Relaxed structures from a DFT study of these cases:
- tetrakis(tert-butoxo)hafnium adsorbed on a full inhibitor layer of butylphosphonic acid (bound by BuPO3H2 → PC4H10O3* + ½ H2; 5.4 per nm²) on bare Cu(111)
- the reaction Hf(OtBu)4 → C16H35HfO4* + H* (by C-H scission; Hf(OtBu)4 = tetrakis(tert-butoxo)hafnium) at a full inhibitor layer of butylphosphonic acid (bound by BuPO3H2 → PC4H10O3* + ½ H2; 5.4 per nm²) on bare Cu(111)
- the reaction Hf(OtBu)4 → Hf(OtBu)3* + OtBu* (Hf(OtBu)4 = tetrakis(tert-butoxo)hafnium) at a full inhibitor layer of butylphosphonic acid (bound by BuPO3H2 → PC4H10O3* + ½ H2; 5.4 per nm²) on bare Cu(111)
- tetrakis(tert-butoxo)hafnium adsorbed on a full inhibitor layer of butylphosphonic acid (bound by BuPO3H2 → PC4H10O3* + ½ H2; 5.4 per nm²), less one molecule per cell, on bare Cu(111)
- the reaction [C4H9O3P]H* + Hf(OtBu)4 → [C4H9O3P]Hf(OtBu)3* + tBuOH (Hf(OtBu)4 = tetrakis(tert-butoxo)hafnium) at a full inhibitor layer of butylphosphonic acid (bound by BuPO3H2 → PC4H10O3* + ½ H2; 5.4 per nm²), less one molecule per cell, on bare Cu(111)
- the reaction Hf(OtBu)4 → C16H35HfO4* + H* (by C-H scission; Hf(OtBu)4 = tetrakis(tert-butoxo)hafnium) at a full inhibitor layer of butylphosphonic acid (bound by BuPO3H2 → PC4H10O3* + ½ H2; 5.4 per nm²), less one molecule per cell, on bare Cu(111)
- the reaction Hf(OtBu)4 → Hf(OtBu)3* + OtBu* (Hf(OtBu)4 = tetrakis(tert-butoxo)hafnium) at a full inhibitor layer of butylphosphonic acid (bound by BuPO3H2 → PC4H10O3* + ½ H2; 5.4 per nm²), less one molecule per cell, on bare Cu(111)

They can include metastable forms and reference structures, such as a clean host or a free molecule. Learned potentials proposed many of the starting structures, and made any amorphous part.

A slab (C28Cu108H70O21P7), relaxed in r2SCAN+rVV10 with the first 54 atoms held:
234
Lattice="13.0813 0 0 -6.5407 11.3288 0 0 0 27.5" pbc="T T F"
Cu 2.907 0 6
Cu 7.267 0 6
Cu 11.628 0 6
Cu 0.727 1.259 6
Cu 5.087 1.259 6
Cu 9.448 1.259 6
Cu -1.454 2.518 6
Cu 2.907 2.518 6
Cu 7.267 2.518 6
Cu 0.727 3.776 6
Cu 5.087 3.776 6
Cu 9.448 3.776 6
Cu -1.454 5.035 6
Cu 2.907 5.035 6
Cu 7.267 5.035 6
Cu -3.634 6.294 6
Cu 0.727 6.294 6
Cu 5.087 6.294 6
Cu -1.454 7.553 6
Cu 2.907 7.553 6
Cu 7.267 7.553 6
Cu -3.634 8.811 6
Cu 0.727 8.811 6
Cu 5.087 8.811 6
Cu -5.814 10.07 6
Cu -1.453 10.07 6
Cu 2.907 10.07 6
Cu 1.454 0 8.055
Cu 5.814 0 8.055
Cu 10.174 0 8.055
Cu -0.727 1.259 8.055
Cu 3.634 1.259 8.055
Cu 7.994 1.259 8.055
Cu 1.454 2.518 8.055
Cu 5.814 2.518 8.055
Cu 10.174 2.518 8.055
Cu -0.727 3.776 8.055
Cu 3.634 3.776 8.055
Cu 7.994 3.776 8.055
Cu -2.907 5.035 8.055
Cu 1.454 5.035 8.055
Cu 5.814 5.035 8.055
Cu -0.727 6.294 8.055
Cu 3.634 6.294 8.055
Cu 7.994 6.294 8.055
Cu -2.907 7.553 8.055
Cu 1.454 7.553 8.055
Cu 5.814 7.553 8.055
Cu -5.087 8.811 8.055
Cu -0.727 8.811 8.055
Cu 3.634 8.811 8.055
Cu -2.907 10.07 8.055
Cu 1.454 10.07 8.055
Cu 5.814 10.07 8.055
Cu 4.37 0.006 10.095
Cu 8.729 0.01 10.129
Cu 6.556 1.235 10.105
Cu 10.898 1.224 10.14
Cu 2.167 1.259 10.082
Cu -0.034 2.498 10.137
Cu 4.372 2.506 10.145
Cu 6.526 3.762 10.118
Cu 10.879 3.761 10.15
Cu -0.004 4.998 10.105
Cu 4.329 4.993 10.106
Cu 8.708 5.009 10.082
Cu 2.156 6.247 10.105
Cu -2.172 6.277 10.063
Cu 6.527 6.282 10.07
Cu -0.01 7.53 10.07
Cu 4.346 7.549 10.076
Cu 8.698 7.564 10.092
Cu -2.201 8.797 10.1
Cu 2.174 8.802 10.057
Cu 6.523 8.784 10.144
Cu -4.371 10.049 10.074
Cu 4.375 10.045 10.122
Cu 0.017 10.08 10.092
Cu 6.52 11.308 10.103
Cu 8.728 2.511 10.162
Cu 2.16 3.74 10.152
Cu -3.602 6.316 12.001
Cu 5.023 6.286 12.029
Cu -3.579 11.299 12.018
Cu 0.703 1.233 12.097
Cu 2.927 2.46 12.15
Cu 7.264 2.515 12.118
Cu -1.504 5.044 12.108
Cu 7.229 5.051 12.083
Cu 0.692 6.299 12.119
Cu 2.857 7.533 12.061
Cu -1.449 7.574 12.111
Cu 0.719 8.771 12.07
Cu -1.415 10.035 12.088
Cu 2.912 9.995 12.077
Cu 7.251 9.999 12.094
Cu 5.134 1.18 12.156
Cu 9.441 1.234 12.215
Cu 11.578 2.49 12.178
Cu 0.683 3.719 12.182
Cu 5.103 3.831 12.196
Cu 9.388 3.839 12.238
Cu 2.844 5.048 12.178
Cu 7.283 7.522 12.156
Cu 5.058 8.721 12.218
Cu -3.595 8.781 12.189
Cu 0.795 11.215 12.213
Cu 5.078 11.223 12.197
O -4.957 11.116 13.624
O 6.254 1.793 13.785
O -0.81 5.989 13.832
O 7.363 6.238 13.845
O 10.677 2.077 13.976
O 3.362 2.326 14.139
O 8.058 0.107 14.217
O 0.153 3.71 14.17
O 2.771 4.773 14.171
O 5.299 8.302 14.19
O 4.906 11.005 14.201
O 5.15 4.19 14.314
O 9.049 4.373 14.27
O -3.705 9.02 14.279
H 2.195 9.041 14.258
H 3.594 0.922 14.697
P 3.749 3.703 14.705
H 2.119 7.348 14.727
P -4.133 10.413 14.72
P 7.217 1.213 14.835
H -0.029 2.422 14.816
P 8.381 5.633 14.816
H -3.69 7.627 14.843
P 11.375 1.035 14.868
H 8.52 3.049 14.887
P -0.248 5.012 14.877
H 1.84 5.303 15.023
H 4.987 5.692 15.028
O -2.852 11.277 14.985
H -0.052 8.136 15.07
C 2.07 8.366 15.115
O -3.585 6.674 15.17
O -0.264 1.531 15.252
O 8.079 2.354 15.47
P 4.772 7.88 15.505
O 1.006 5.602 15.584
H 0.486 9.69 15.65
O 4.595 6.344 15.692
C 0.685 8.622 15.718
H -2.209 4.144 15.893
H 6.971 10.088 15.855
H -0.85 11.155 16.028
C 3.239 8.602 16.061
H 6.78 4.535 16.164
C -1.388 4.778 16.239
H 3.424 9.668 16.21
C -5.11 10.345 16.206
H 9.629 0.389 16.33
C 6.295 0.695 16.285
H 1.671 2.649 16.387
C 7.544 5.288 16.365
H -1.813 5.773 16.397
C 10.576 0.91 16.476
H 5.586 1.506 16.485
C 3.594 3.608 16.51
H 1.369 0.041 16.581
H 7.031 6.224 16.602
O 5.829 8.293 16.639
H 2.973 1.57 16.823
H 10.323 1.925 16.794
H 4.593 3.406 16.908
H 3.319 4.608 16.855
H -4.706 8.347 16.894
C 2.575 2.575 16.995
H 3.05 8.153 17.044
H -2.514 9.473 17.032
H 5.284 10.593 17.088
C 0.482 8.157 17.158
H 0.799 7.123 17.296
C -4.649 9.367 17.282
H 1.323 10.963 17.326
H -0.508 3.204 17.441
H 8.779 3.856 17.389
H -0.575 8.217 17.427
C 11.457 0.201 17.508
C 7.147 0.437 17.526
C -0.716 4.276 17.521
C 8.466 4.898 17.515
H 9.368 5.509 17.473
H 5.664 7.843 17.475
H 0.253 4.769 17.616
H 12.345 0.813 17.7
H 7.737 1.328 17.76
C -3.251 9.608 17.832
H 1.027 8.781 17.873
H -5.369 9.423 18.108
H -3.155 10.649 18.159
H 5.756 4.628 18.411
C 2.201 2.731 18.467
H -0.804 10.469 18.471
H 3.302 10.653 18.635
C 6.28 0.055 18.717
H 1.306 2.129 18.661
H 1.908 3.769 18.65
H -1.878 5.598 18.75
H -3.061 7.621 18.668
H 10.675 3.93 18.823
C -1.518 4.564 18.786
C 4.21 11.236 18.829
H 5.523 0.832 18.859
H 6.717 3.22 18.861
C 7.825 5.082 18.888
H 7.618 6.15 19.042
C -2.949 8.661 18.986
H 9.69 1.788 19.089
C 6.547 4.279 19.079
H 4.224 2.856 19.26
H 3.492 1.254 19.376
C 3.289 2.324 19.448
H -1.934 8.781 19.371
H 4.861 10.597 19.436
C 10.402 1.156 19.625
H 8.554 4.803 19.655
H 11.298 1.752 19.812
H -3.641 8.827 19.816
H 1.282 10.418 19.904
C 0.516 11.191 20.01
H -0.244 3.388 20.103
C -0.693 4.382 20.054
H 6.174 4.354 20.102
H 0.121 5.111 20.089
H 7.56 0.786 20.305
H 2.991 2.535 20.477
H 9.958 0.907 20.589
H -0.144 10.895 20.827
H -1.303 4.518 20.949

A slab (C44Cu108H106HfO25P7), relaxed in r2SCAN+rVV10 with the first 54 atoms held:
291
Lattice="13.0813 0 0 -6.5407 11.3288 0 0 0 35" pbc="T T F"
Cu 2.907 0 6
Cu 7.267 0 6
Cu 11.628 0 6
Cu 0.727 1.259 6
Cu 5.087 1.259 6
Cu 9.448 1.259 6
Cu -1.454 2.518 6
Cu 2.907 2.518 6
Cu 7.267 2.518 6
Cu 0.727 3.776 6
Cu 5.087 3.776 6
Cu 9.448 3.776 6
Cu -1.454 5.035 6
Cu 2.907 5.035 6
Cu 7.267 5.035 6
Cu -3.634 6.294 6
Cu 0.727 6.294 6
Cu 5.087 6.294 6
Cu -1.454 7.553 6
Cu 2.907 7.553 6
Cu 7.267 7.553 6
Cu -3.634 8.811 6
Cu 0.727 8.811 6
Cu 5.087 8.811 6
Cu -5.814 10.07 6
Cu -1.453 10.07 6
Cu 2.907 10.07 6
Cu 1.454 0 8.055
Cu 5.814 0 8.055
Cu 10.174 0 8.055
Cu -0.727 1.259 8.055
Cu 3.634 1.259 8.055
Cu 7.994 1.259 8.055
Cu 1.454 2.518 8.055
Cu 5.814 2.518 8.055
Cu 10.174 2.518 8.055
Cu -0.727 3.776 8.055
Cu 3.634 3.776 8.055
Cu 7.994 3.776 8.055
Cu -2.907 5.035 8.055
Cu 1.454 5.035 8.055
Cu 5.814 5.035 8.055
Cu -0.727 6.294 8.055
Cu 3.634 6.294 8.055
Cu 7.994 6.294 8.055
Cu -2.907 7.553 8.055
Cu 1.454 7.553 8.055
Cu 5.814 7.553 8.055
Cu -5.087 8.811 8.055
Cu -0.727 8.811 8.055
Cu 3.634 8.811 8.055
Cu -2.907 10.07 8.055
Cu 1.454 10.07 8.055
Cu 5.814 10.07 8.055
Cu 4.368 0 10.107
Cu 8.732 0.008 10.13
Cu 6.549 1.233 10.091
Cu 2.169 1.268 10.103
Cu -0.029 2.5 10.148
Cu 4.351 2.486 10.115
Cu 8.74 2.506 10.15
Cu 6.531 3.771 10.069
Cu 10.882 3.76 10.144
Cu 0.003 4.997 10.104
Cu 4.324 5.012 10.101
Cu 8.711 5.019 10.089
Cu 2.161 6.241 10.138
Cu -2.172 6.279 10.066
Cu 6.522 6.293 10.067
Cu -0.006 7.526 10.082
Cu 4.339 7.534 10.068
Cu 8.702 7.568 10.101
Cu -2.201 8.791 10.108
Cu 2.173 8.792 10.074
Cu 6.537 8.794 10.118
Cu -4.366 10.06 10.084
Cu 0.017 10.064 10.095
Cu 4.36 10.062 10.083
Cu 6.523 11.318 10.099
Cu 10.889 1.228 10.151
Cu 2.173 3.747 10.191
Cu 7.263 2.562 12.045
Cu -3.599 6.337 12.018
Cu -3.578 11.314 12.049
Cu 0.713 1.23 12.119
Cu 5.062 3.795 12.071
Cu -1.502 5.023 12.086
Cu 7.185 5.044 12.06
Cu 0.726 6.282 12.131
Cu 5.021 6.29 12.082
Cu 2.888 7.53 12.112
Cu -1.439 7.576 12.121
Cu 5.055 8.729 12.102
Cu 0.737 8.761 12.111
Cu -1.415 10.04 12.098
Cu 2.919 9.977 12.087
Cu 7.232 9.987 12.096
Cu 5.133 1.193 12.169
Cu 2.946 2.476 12.222
Cu 11.578 2.479 12.183
Cu 0.702 3.71 12.198
Cu 9.39 3.85 12.223
Cu 7.247 7.545 12.161
Cu -3.596 8.81 12.196
Cu 0.767 11.212 12.162
Cu 5.077 11.209 12.157
Cu 9.42 1.225 12.262
Cu 2.898 5.03 12.279
O -5.059 11.13 13.616
O 6.277 2.069 13.709
O -0.793 5.973 13.746
O 7.323 6.235 13.75
O 10.636 1.97 13.944
O 8.101 0.371 13.993
O 4.989 10.929 14.133
O 3.473 2.377 14.162
O 0.198 3.705 14.179
O 8.992 4.356 14.211
O -3.71 9.108 14.241
O 3.004 4.84 14.271
H 1.017 8.246 14.36
P 7.205 1.377 14.732
P 8.385 5.673 14.715
H -3.658 7.657 14.704
H 3.431 1.009 14.769
P -0.188 5.047 14.822
O -3.484 6.666 14.803
P -4.275 10.434 14.759
P 11.32 0.922 14.852
H -0.137 2.392 14.859
H 1.946 5.399 14.929
H 8.491 3.146 14.957
P 3.608 3.639 15.078
H 2.96 7.289 15.118
H 1.349 9.767 15.145
O 3.427 0.058 15.173
O -0.394 1.539 15.339
C 1.298 8.693 15.33
O 1.064 5.721 15.43
H 3.458 8.932 15.403
O 8.047 2.423 15.516
O 4.979 3.965 15.583
H -0.807 11.07 15.58
C 2.713 8.184 15.695
H -2.136 4.175 15.819
H -0.786 8.762 15.872
H 7.036 9.412 15.944
C 6.205 0.633 15.994
H 9.551 0.035 16.122
H 1.626 2.84 16.149
H 6.81 4.741 16.111
H 5.41 1.368 16.15
C -1.323 4.808 16.189
C -5.309 10.187 16.184
C 7.601 5.475 16.29
C 0.159 8.424 16.309
H -5.854 11.127 16.288
C 10.416 0.651 16.382
H -1.761 5.789 16.393
C 2.545 3.31 16.501
H 7.097 6.431 16.487
H 0.055 7.368 16.543
H 10.029 1.623 16.699
H -2.859 8.847 16.676
H 4.771 5.302 16.812
H 2.276 4.276 16.935
H -4.246 7.815 16.946
O 5.62 7.976 16.852
H 5.12 10.371 17.117
H 3.513 1.493 17.168
H -0.248 3.238 17.22
C 2.887 7.874 17.18
H 1.106 10.9 17.219
C 6.883 0.348 17.328
H 8.928 4.083 17.255
H 0.292 8.959 17.252
C -0.662 4.225 17.444
C 8.506 5.074 17.448
C -3.669 8.632 17.382
H 9.344 5.769 17.515
H 2.194 7.079 17.48
C -4.58 9.847 17.491
C 4.706 11.315 17.484
C 3.218 2.463 17.575
H 12.096 0.633 17.736
H 7.397 1.248 17.672
H 0.185 4.858 17.728
O 4.536 5.773 17.652
P 4.558 7.363 17.679
H 2.633 8.767 17.76
H -4 10.714 17.829
H 4.133 2.969 17.896
H 6.237 3.698 18.019
H -1.252 10.393 17.98
H -5.353 9.655 18.244
H 10.627 3.459 18.358
C -0.695 11.256 18.36
H 5.12 0.737 18.46
H 1.521 1.533 18.534
H -2.352 7.365 18.543
H 3.068 10.371 18.517
C -1.612 4.1 18.629
C -3.071 8.173 18.703
H 9.266 1.526 18.838
C 2.308 2.258 18.782
C 7.756 5.054 18.78
C 3.905 11.033 18.756
C 6.835 3.847 18.92
H -2.043 5.08 18.862
H 7.18 5.982 18.876
H 1.792 3.198 18.987
H 7.418 2.938 19.09
H 0.239 7.009 19.181
O 4.62 7.684 19.198
H -2.54 8.984 19.209
H 2.243 5.498 19.262
H -3.846 7.808 19.382
H 4.566 10.479 19.436
C 9.908 0.922 19.482
H 8.486 5.055 19.599
H 2.385 7.936 19.642
H -0.517 2.54 19.671
H 0.671 10.168 19.661
C -0.094 10.95 19.719
H 10.72 1.551 19.839
H 6.143 3.963 19.757
H 3.482 0.816 19.913
C -0.924 3.535 19.863
C 3.065 1.819 20.026
H 6.922 0.514 20.132
H 3.897 2.502 20.224
H -0.089 4.165 20.164
H 0.273 0.215 20.295
H 9.316 0.619 20.346
C 0.158 6.966 20.272
H -4.324 10.048 20.337
C 2.233 5.496 20.354
H -0.851 10.619 20.435
H -0.547 6.174 20.525
H -0.25 7.914 20.625
O 2.339 7.896 20.608
H -1.611 3.463 20.709
H 1.757 4.577 20.694
H 3.266 5.482 20.702
H 2.423 1.807 20.908
C 1.514 6.713 20.913
Hf 4.638 8.305 21.153
O 6.424 9.055 21.168
C 0.118 0.094 21.371
C -4.433 9.9 21.41
H 6.99 5.433 21.53
H 12.133 0.163 21.583
H -4.082 8.896 21.658
C 7.191 10.064 21.818
H 0.63 0.91 21.887
H 4.878 4.119 21.855
H -3.804 10.629 21.927
H 1.534 11.164 21.901
O 4.806 6.739 22.243
O 3.799 9.702 22.212
C 1.405 6.632 22.422
H 1.199 9.514 22.41
H 10.168 0.979 22.566
C 6.956 5.736 22.578
H 0.844 5.736 22.691
H 7.43 6.716 22.664
C 1.588 10.475 22.742
H 0.881 7.497 22.829
C 4.834 4.445 22.896
H 2.397 6.568 22.871
C 5.509 5.804 23.054
H 3.786 4.5 23.197
H 7.525 5.013 23.169
C 3.031 10.336 23.22
C 7.059 9.894 23.33
C 10.144 0.399 23.49
H 5.332 3.694 23.512
H 0.951 10.861 23.542
H 7.477 8.933 23.637
H 6.009 9.926 23.621
H 11.158 0.34 23.888
H -5.486 10.684 23.86
H 9.52 0.934 24.211
H 2.678 8.493 24.297
C 5.428 6.279 24.5
C 3.094 9.484 24.487
H 5.879 7.268 24.596
H 4.386 6.343 24.82
H 4.129 9.363 24.813
H 5.954 5.591 25.165
H 2.528 9.949 25.297

A slab (C40Cu108H96HfO24P7), relaxed in r2SCAN+rVV10 with the first 54 atoms held:
276
Lattice="13.0813 0 0 -6.5407 11.3288 0 0 0 35" pbc="T T F"
Cu 2.907 0 6
Cu 7.267 0 6
Cu 11.628 0 6
Cu 0.727 1.259 6
Cu 5.087 1.259 6
Cu 9.448 1.259 6
Cu -1.454 2.518 6
Cu 2.907 2.518 6
Cu 7.267 2.518 6
Cu 0.727 3.776 6
Cu 5.087 3.776 6
Cu 9.448 3.776 6
Cu -1.454 5.035 6
Cu 2.907 5.035 6
Cu 7.267 5.035 6
Cu -3.634 6.294 6
Cu 0.727 6.294 6
Cu 5.087 6.294 6
Cu -1.454 7.553 6
Cu 2.907 7.553 6
Cu 7.267 7.553 6
Cu -3.634 8.811 6
Cu 0.727 8.811 6
Cu 5.087 8.811 6
Cu -5.814 10.07 6
Cu -1.453 10.07 6
Cu 2.907 10.07 6
Cu 1.454 0 8.055
Cu 5.814 0 8.055
Cu 10.174 0 8.055
Cu -0.727 1.259 8.055
Cu 3.634 1.259 8.055
Cu 7.994 1.259 8.055
Cu 1.454 2.518 8.055
Cu 5.814 2.518 8.055
Cu 10.174 2.518 8.055
Cu -0.727 3.776 8.055
Cu 3.634 3.776 8.055
Cu 7.994 3.776 8.055
Cu -2.907 5.035 8.055
Cu 1.454 5.035 8.055
Cu 5.814 5.035 8.055
Cu -0.727 6.294 8.055
Cu 3.634 6.294 8.055
Cu 7.994 6.294 8.055
Cu -2.907 7.553 8.055
Cu 1.454 7.553 8.055
Cu 5.814 7.553 8.055
Cu -5.087 8.811 8.055
Cu -0.727 8.811 8.055
Cu 3.634 8.811 8.055
Cu -2.907 10.07 8.055
Cu 1.454 10.07 8.055
Cu 5.814 10.07 8.055
Cu 4.37 0.001 10.108
Cu 8.731 0.009 10.133
Cu 6.551 1.234 10.093
Cu 10.892 1.229 10.142
Cu 2.17 1.267 10.102
Cu -0.025 2.503 10.147
Cu 4.352 2.489 10.116
Cu 8.739 2.51 10.149
Cu 6.533 3.773 10.074
Cu 10.882 3.762 10.135
Cu 0.004 5.001 10.1
Cu 4.327 5.012 10.1
Cu 8.71 5.02 10.086
Cu 2.165 6.246 10.132
Cu -2.173 6.284 10.065
Cu 6.525 6.294 10.07
Cu -0.008 7.532 10.082
Cu 4.34 7.536 10.068
Cu 8.702 7.573 10.101
Cu -2.198 8.79 10.117
Cu 2.174 8.794 10.076
Cu 6.538 8.795 10.118
Cu -4.363 10.06 10.083
Cu 0.02 10.068 10.098
Cu 4.36 10.064 10.085
Cu 6.525 11.32 10.098
Cu 2.172 3.748 10.187
Cu -3.605 6.339 12.01
Cu 0.711 1.237 12.118
Cu 7.264 2.559 12.051
Cu 5.064 3.796 12.075
Cu -1.505 5.021 12.074
Cu 7.185 5.045 12.071
Cu 0.732 6.289 12.118
Cu 5.024 6.293 12.081
Cu 2.889 7.534 12.117
Cu -1.436 7.572 12.142
Cu 5.056 8.73 12.103
Cu 0.739 8.764 12.111
Cu -1.412 10.038 12.101
Cu 2.918 9.979 12.096
Cu 7.234 9.987 12.093
Cu -3.574 11.311 12.05
Cu 5.129 1.19 12.168
Cu 9.422 1.228 12.247
Cu 2.941 2.476 12.215
Cu 11.582 2.483 12.168
Cu 0.697 3.722 12.203
Cu 9.389 3.854 12.218
Cu 7.247 7.547 12.166
Cu -3.593 8.808 12.208
Cu 0.771 11.215 12.176
Cu 5.08 11.21 12.154
Cu 2.899 5.031 12.26
O -5.038 11.136 13.594
O 6.245 2.067 13.706
O -0.86 6.018 13.727
O 7.376 6.239 13.755
O 10.608 1.97 13.909
O 8.039 0.346 14.028
O 5.01 10.955 14.135
O 3.416 2.359 14.166
O 0.157 3.767 14.183
O 9.071 4.387 14.204
O 2.982 4.832 14.243
O -3.698 9.124 14.264
H 0.999 8.398 14.539
P 7.173 1.391 14.741
P 8.43 5.679 14.732
H 3.38 1.008 14.818
P 11.308 0.95 14.837
P -0.211 5.125 14.806
H -3.661 7.69 14.754
P -4.304 10.435 14.769
H -0.179 2.463 14.86
H 8.517 3.143 14.912
H 1.934 5.444 14.873
O -3.482 6.705 14.902
P 3.572 3.631 15.056
O 3.36 0.073 15.254
O -0.425 1.6 15.331
O 1.06 5.824 15.339
H 2.902 7.323 15.252
H 1.357 9.857 15.409
O 8.044 2.451 15.477
O 4.963 3.947 15.523
C 1.304 8.774 15.529
H 3.465 8.955 15.47
H -0.876 11.164 15.683
C 2.72 8.235 15.826
H -2.112 4.279 15.919
H 6.986 9.346 15.867
H 9.499 0.121 16.092
C 6.184 0.72 16.058
H 6.861 4.661 16.089
H -0.767 8.791 16.14
C -5.425 10.173 16.123
H -6.025 11.082 16.14
H 5.424 1.489 16.224
H 1.59 2.9 16.175
C -1.294 4.941 16.221
C 7.625 5.417 16.284
C 10.392 0.692 16.356
H -1.739 5.929 16.37
C 2.522 3.365 16.502
H 7.091 6.356 16.483
C 0.197 8.445 16.526
H 4.756 5.187 16.611
H 10.055 1.68 16.68
H 0.118 7.377 16.713
H 2.28 4.355 16.893
O 5.693 7.878 16.871
H -3.003 8.892 16.896
H 4.922 10.308 17.128
H -4.4 7.869 17.179
H 1.051 10.916 17.249
H 3.381 1.53 17.272
H 8.969 4.059 17.29
C 2.978 7.943 17.304
C 6.907 0.43 17.37
H -0.29 3.419 17.392
O 4.452 5.676 17.435
C -0.595 4.465 17.499
C 8.52 5.044 17.46
H 9.34 5.761 17.537
H 0.356 8.933 17.492
C -4.786 9.945 17.496
C 4.639 11.312 17.461
C 3.178 2.55 17.613
H 0.323 5.043 17.639
P 4.599 7.23 17.627
C -3.861 8.739 17.562
H 12.113 0.525 17.654
H 7.515 1.291 17.655
H 2.237 7.241 17.7
H -4.242 10.846 17.804
H 4.14 3.003 17.865
H 6.234 3.699 17.935
H 2.904 8.857 17.902
H -1.326 10.674 18.129
H -5.607 9.802 18.209
C 5.901 0.128 18.474
H 5.292 1.02 18.637
H 1.36 1.999 18.631
H 2.883 10.748 18.589
H 10.735 3.988 18.668
C -1.457 4.618 18.748
H 9.549 1.898 18.825
C 7.732 5.032 18.769
H -1.821 5.65 18.805
H 7.181 5.977 18.844
C 3.852 11.222 18.771
C 2.306 2.507 18.862
C 6.768 3.856 18.874
H -2.659 7.623 18.99
C -3.365 8.457 18.972
H 7.307 2.934 19.108
H 2.043 3.534 19.139
O 4.758 7.347 19.186
C 10.165 1.24 19.442
H -2.852 9.327 19.392
H 4.4 10.559 19.452
H 11.114 1.749 19.627
H 8.431 5.018 19.615
H -4.196 8.21 19.639
H 6.024 4.02 19.656
H 0.6 10.121 19.652
H 3.222 0.781 19.81
C 0.016 11.037 19.779
C 2.987 1.823 20.039
H -0.323 3.257 20.01
C -0.701 4.283 20.025
H 7.236 0.484 20.145
H 0.16 4.944 20.151
H 1.788 7.991 20.237
H 3.926 2.326 20.289
H 9.655 1.13 20.403
H 0.057 0.218 20.451
H -0.726 10.851 20.559
H 2.353 1.832 20.929
H -1.339 4.391 20.905
H -4.366 10.295 20.973
Hf 5.264 7.555 21.077
H 1.55 6.548 21.236
C 1.459 7.636 21.217
H 0.407 7.9 21.347
O 6.393 9.083 21.335
H 2.594 10.137 21.314
C 12.852 0.133 21.502
H 11.763 0.125 21.566
H 7.528 3.727 21.56
O 6.132 5.991 21.783
H 0.142 1.011 22.036
C -4.679 10.174 22.01
H 8.737 5.876 22.069
O 3.669 7.861 22.076
C 6.883 10.18 22.098
H 5.939 3.414 22.27
C 2.324 8.244 22.316
C 2.255 9.767 22.285
H -4.282 9.226 22.38
H 1.233 10.118 22.446
C 6.925 3.84 22.461
H -4.252 10.988 22.599
C 6.8 5.312 22.838
C 8.18 5.94 23.006
H 2.895 10.189 23.062
H 7.398 3.279 23.27
H 8.084 6.994 23.276
C 6.422 10.008 23.542
H 5.332 9.95 23.585
H 2.012 6.62 23.702
C 1.924 7.708 23.685
H 8.75 5.432 23.787
H 0.893 7.978 23.923
H 4.973 5.052 23.958
H 6.835 9.087 23.962
C 5.969 5.472 24.107
H 6.751 10.845 24.161
H 5.86 6.53 24.358
H 2.579 8.12 24.455
H 6.44 4.965 24.951
